Relaxed point defects in AsS (P21/c)

Each is one defect in a periodic cell, named by the atoms that it adds and removes. Nearby atoms may have rearranged, and its site needn't be the most stable one. Unless it was free, the lattice is the bulk crystal's, which may come from another functional.

One interstitial P atom (As32PS32, charge -3), relaxed in r2SCAN+rVV10:
65
Lattice="-3.9226 0 8.9225 -9.2777 0 -8.9596 0 -13.5751 0" pbc="T T T"
S -9.768 -10.455 -6.83
S -7.703 -7.136 -6.387
S -9.741 -0.066 -5.927
As -6.267 -11.719 -5.636
As -9.798 -7.078 -5.601
S -7.817 -3.949 -5.488
As -10.742 -11.729 -5.235
As -9.887 -4.574 -4.887
As -5.954 -8.99 -3.984
As -5.142 -1.837 -3.882
S -8.04 -9.584 -3.404
As -6.016 -6.491 -3.299
As -9.534 -1.798 -3.09
S -6.005 -13.549 -3.011
S -9.272 -13.154 -2.687
S -8.108 -6.391 -2.508
S -11.518 -9.944 -2.406
S -6.156 -3.16 -2.287
S -4.982 -9.892 -2.174
S -2.967 -13.355 -1.796
As -8.294 -8.423 -1.506
S -11.615 -6.751 -1.453
S -5.033 -6.702 -1.283
S -3.076 -3.003 -1.025
S -9.794 -2.669 -1.029
As -5.048 -13.465 -0.941
P -10.123 -12.635 -0.88
As -12.227 -13.463 -0.711
As -12.405 -8.747 -0.732
As -5.904 -8.66 -0.541
As -5.142 -2.422 -0.439
As -11.943 -2.279 -0.447
As -1.484 -11.32 0.287
As -0.638 -4.909 0.617
As -8.541 -13.513 0.702
As -8.077 -11.045 0.667
As -7.304 -4.892 0.67
S -3.56 -10.874 0.798
As -1.288 -0.241 0.945
S -1.495 -6.888 1.342
S -8.13 -6.857 1.436
S -10.058 -10.372 1.491
As -11.466 -5.101 1.528
As -4.901 -5.064 1.585
S -3.519 -0.523 1.731
S -10.209 -0.094 2.223
S -8.202 -3.657 2.308
S -1.592 -3.696 2.256
S -6.838 -10.498 2.453
S -5.043 -7.096 2.59
As -3.818 -12.265 2.967
As -7.116 -7.049 3.441
S -7.042 -0.174 3.44
S -5.138 -3.906 3.492
As -7.703 -11.807 4.118
As -7.192 -4.534 4.118
As -3.262 -9.039 4.771
As -2.647 -1.828 4.918
S -3.625 -13.447 5.173
S -5.309 -9.681 5.414
As -3.358 -6.538 5.509
As -6.717 -1.708 5.983
S -5.424 -6.509 6.371
S -3.578 -3.08 6.575
As -5.549 -8.569 7.347

One interstitial P atom (As32PS32, charge -1), loosely relaxed in r2SCAN+rVV10:
65
Lattice="-3.9226 0 8.9225 -9.2777 0 -8.9596 0 -13.5751 0" pbc="T T T"
S -9.642 -10.517 -6.917
S -7.867 -7.381 -6.502
S -9.74 -0.043 -5.798
As -9.972 -7.3 -5.656
S -7.765 -2.42 -5.599
P -7.741 -4.404 -5.293
As -10.585 -11.625 -5.206
As -10.019 -4.904 -4.809
As -5.973 -8.92 -4.112
As -5.296 -1.9 -3.925
S -8.023 -9.581 -3.511
As -6.032 -6.425 -3.337
S -6.142 -13.509 -3.174
As -9.444 -1.684 -2.724
S -11.528 -9.896 -2.451
S -8.12 -6.421 -2.499
S -4.975 -9.864 -2.323
S -6.242 -3.109 -2.269
S -3.076 -13.249 -1.899
S -9.701 -13.201 -1.829
As -1.691 -8.635 -1.614
As -8.277 -8.455 -1.577
S -11.737 -6.723 -1.53
S -5.037 -6.712 -1.319
As -11.812 -13.287 -1.074
As -5.19 -13.308 -1.149
S -3.199 -2.846 -0.949
As -12.458 -8.719 -0.784
S -9.812 -2.792 -0.802
As -5.879 -8.682 -0.644
As -5.288 -2.239 -0.441
As -11.926 -2.217 -0.317
As -1.351 -11.509 0.291
As -7.827 -11.234 0.377
As -0.739 -5.006 0.647
As -7.305 -4.888 0.661
S -3.416 -10.84 0.879
S -9.877 -10.542 0.944
As -7.988 -0.155 1.045
As -1.432 -0.393 1.163
S -1.637 -6.984 1.289
S -8.137 -6.859 1.378
As -11.558 -5.346 1.506
As -4.91 -5.057 1.609
S -10.071 -0.135 1.854
S -3.529 -0.401 1.954
S -6.845 -10.408 2.214
S -8.25 -3.69 2.304
S -1.614 -3.86 2.358
S -5.071 -7.097 2.563
As -3.691 -11.903 2.835
As -10.2 -11.702 2.845
S -7.015 -0.017 3.076
As -7.156 -7.058 3.394
S -5.189 -3.922 3.527
As -7.818 -11.627 3.829
As -7.254 -4.564 4.109
As -3.323 -9.044 4.729
As -2.52 -1.922 5.17
S -5.342 -9.764 5.386
As -3.505 -6.55 5.444
S -3.426 -13.536 5.841
As -6.828 -1.704 6.059
S -5.572 -6.599 6.331
S -3.512 -3.125 6.782

One interstitial P atom (As32PS32, charge +1), loosely relaxed in r2SCAN+rVV10:
65
Lattice="-3.9226 0 8.9225 -9.2777 0 -8.9596 0 -13.5751 0" pbc="T T T"
S -9.575 -10.516 -6.992
As -6.412 -11.925 -6.06
S -9.708 -0.128 -6.072
S -7.459 -7.634 -5.702
S -7.676 -3.962 -5.484
As -10.45 -11.722 -5.315
As -9.429 -7.093 -4.718
As -9.647 -4.558 -4.645
As -5.725 -9.249 -3.807
As -5.433 -1.843 -3.83
S -7.832 -9.937 -3.336
As -5.956 -6.717 -3.296
S -6.264 -13.473 -3.063
As -9.611 -1.549 -2.987
As -3.032 -1.706 -2.886
S -11.613 -9.897 -2.839
S -8.169 -6.71 -2.615
S -6.374 -3.098 -2.224
S -9.791 -13.069 -2.072
S -3.187 -13.263 -1.903
S -4.854 -9.975 -1.897
S -11.614 -6.744 -1.786
As -8.287 -8.802 -1.487
As -11.879 -13.113 -1.272
S -5.229 -6.724 -1.183
As -12.393 -8.764 -1.086
S -9.864 -2.639 -1.05
As -5.264 -13.317 -1.047
S -3.316 -2.892 -1.001
As -11.94 -2.007 -0.461
As -5.964 -8.719 -0.404
As -5.374 -2.25 -0.402
As -1.382 -11.357 0.195
As -8.005 -11.318 0.405
As -7.451 -4.813 0.6
As -0.735 -4.789 0.73
S -3.406 -10.716 0.904
As -1.492 -0.291 0.904
S -10.073 -10.716 0.988
As -8.063 -0.27 1.038
P -11.671 -6.997 1.262
S -8.306 -6.773 1.348
As -11.486 -4.605 1.292
S -0.643 -7.018 1.407
As -5.048 -4.978 1.541
S -10.153 -0.341 1.839
S -3.542 -0.324 1.814
S -7.016 -10.466 2.23
S -8.334 -3.586 2.245
S -5.217 -7.023 2.481
S -1.682 -3.987 2.573
As -3.625 -11.871 2.81
S -7.07 -0.095 3.046
As -7.284 -6.965 3.353
S -5.291 -3.853 3.468
As -7.943 -11.742 3.828
As -7.352 -4.475 4.062
As -3.482 -8.931 4.444
As -2.744 -1.82 5.044
S -5.486 -9.545 5.229
As -3.47 -6.459 5.25
S -3.598 -13.423 5.699
S -5.471 -6.382 6.269
S -3.639 -2.991 6.735
As -5.579 -8.439 7.183

One interstitial P atom (As32PS32, charge -2, atomic moments summing to 0.6 μB), loosely relaxed in r2SCAN+rVV10:
65
Lattice="-3.9226 0 8.9225 -9.2777 0 -8.9596 0 -13.5751 0" pbc="T T T"
S -9.989 -10.274 -6.718
S -7.761 -7.147 -6.345
S -9.826 -13.54 -5.903
As -9.849 -7.012 -5.563
S -7.809 -3.928 -5.556
As -10.815 -11.66 -5.167
As -9.895 -4.473 -4.96
As -5.961 -8.98 -4.06
As -5.387 -1.828 -3.745
S -8.042 -9.6 -3.516
As -6.065 -6.474 -3.381
As -9.541 -1.644 -3.019
S -6.098 -13.455 -2.928
S -8.165 -6.408 -2.597
S -11.507 -9.906 -2.396
S -5.01 -9.835 -2.216
S -6.301 -3.101 -2.125
S -9.721 -13.234 -1.99
S -2.96 -13.377 -1.888
As -8.353 -8.43 -1.628
As -1.63 -8.565 -1.481
S -11.634 -6.743 -1.433
S -5.113 -6.643 -1.353
As -11.825 -13.549 -1.259
S -9.679 -2.969 -1.161
S -3.19 -3.016 -0.994
As -4.966 -13.407 -0.872
As -12.38 -8.753 -0.676
As -5.978 -8.607 -0.608
As -11.726 -2.51 -0.435
As -5.209 -2.332 -0.309
P -12.348 -12.089 0.342
As -1.739 -11.102 0.364
As -7.386 -11.34 0.601
As -0.648 -4.928 0.574
S -9.533 -10.802 0.651
As -7.351 -4.915 0.727
As -1.047 -13.472 0.826
S -3.841 -10.623 1.106
S -1.539 -6.855 1.371
As -7.565 -0.27 1.37
S -8.156 -6.888 1.466
As -11.482 -5.132 1.479
As -4.937 -5.084 1.631
S -9.758 -0.416 1.707
S -3.753 -0.428 1.822
S -1.566 -3.62 2.155
As -10.325 -11.949 2.422
S -8.256 -3.709 2.395
S -6.886 -10.395 2.552
S -5.06 -7.127 2.594
As -3.938 -12.094 2.878
S -7.008 -13.509 3.501
As -7.125 -7.098 3.465
S -5.188 -3.94 3.541
As -8.156 -11.619 3.963
As -7.229 -4.603 4.187
As -3.326 -9.05 4.811
As -2.648 -1.932 4.988
S -3.6 -13.564 5.452
S -5.349 -9.721 5.53
As -3.392 -6.559 5.531
As -6.873 -1.826 6.036
S -5.457 -6.527 6.392
S -3.525 -3.21 6.672

One interstitial P atom (As32PS32, atomic moments summing to 0.6 μB), loosely relaxed in r2SCAN+rVV10:
65
Lattice="-3.9226 0 8.9225 -9.2777 0 -8.9596 0 -13.5751 0" pbc="T T T"
S -9.632 -10.538 -6.897
S -7.828 -7.38 -6.483
S -9.723 -0.104 -5.873
As -9.927 -7.245 -5.634
S -7.552 -2.482 -5.538
P -7.718 -4.455 -5.332
As -10.555 -11.703 -5.214
As -9.971 -4.832 -4.772
As -5.955 -8.965 -4.102
As -5.412 -1.884 -3.869
S -8.013 -9.611 -3.51
As -6.016 -6.478 -3.339
S -6.223 -13.481 -3.144
As -9.538 -1.712 -2.752
S -8.107 -6.434 -2.516
S -11.537 -9.919 -2.444
S -4.958 -9.88 -2.306
S -6.331 -3.102 -2.217
S -3.1 -13.252 -1.944
S -9.723 -13.222 -1.872
As -1.681 -8.6 -1.62
As -8.272 -8.47 -1.589
S -11.692 -6.742 -1.528
S -5.021 -6.711 -1.331
As -11.819 -13.259 -1.074
As -5.198 -13.3 -1.146
S -3.232 -2.864 -0.986
As -12.452 -8.725 -0.781
S -9.868 -2.803 -0.819
As -5.872 -8.679 -0.645
As -5.305 -2.223 -0.43
As -11.954 -2.181 -0.291
As -1.37 -11.456 0.291
As -7.808 -11.232 0.375
As -0.722 -4.988 0.681
As -7.296 -4.899 0.66
S -3.428 -10.812 0.898
S -9.846 -10.506 0.934
As -7.998 -0.154 1.034
As -1.44 -0.362 1.088
S -1.648 -6.94 1.34
S -8.13 -6.867 1.374
As -11.511 -5.371 1.468
As -4.901 -5.059 1.621
S -10.09 -0.103 1.822
S -3.526 -0.4 1.903
S -6.811 -10.426 2.211
S -8.242 -3.694 2.295
S -1.558 -3.793 2.385
S -5.058 -7.1 2.566
As -3.68 -11.922 2.833
As -10.183 -11.674 2.823
S -7.038 -0.043 3.069
As -7.144 -7.059 3.39
S -5.182 -3.916 3.531
As -7.802 -11.637 3.817
As -7.249 -4.564 4.106
As -3.324 -9.066 4.735
As -2.637 -1.922 5.2
S -5.352 -9.747 5.391
As -3.463 -6.568 5.446
S -3.488 -13.516 5.858
As -6.858 -1.712 6.037
S -5.527 -6.565 6.329
S -3.607 -3.099 6.846
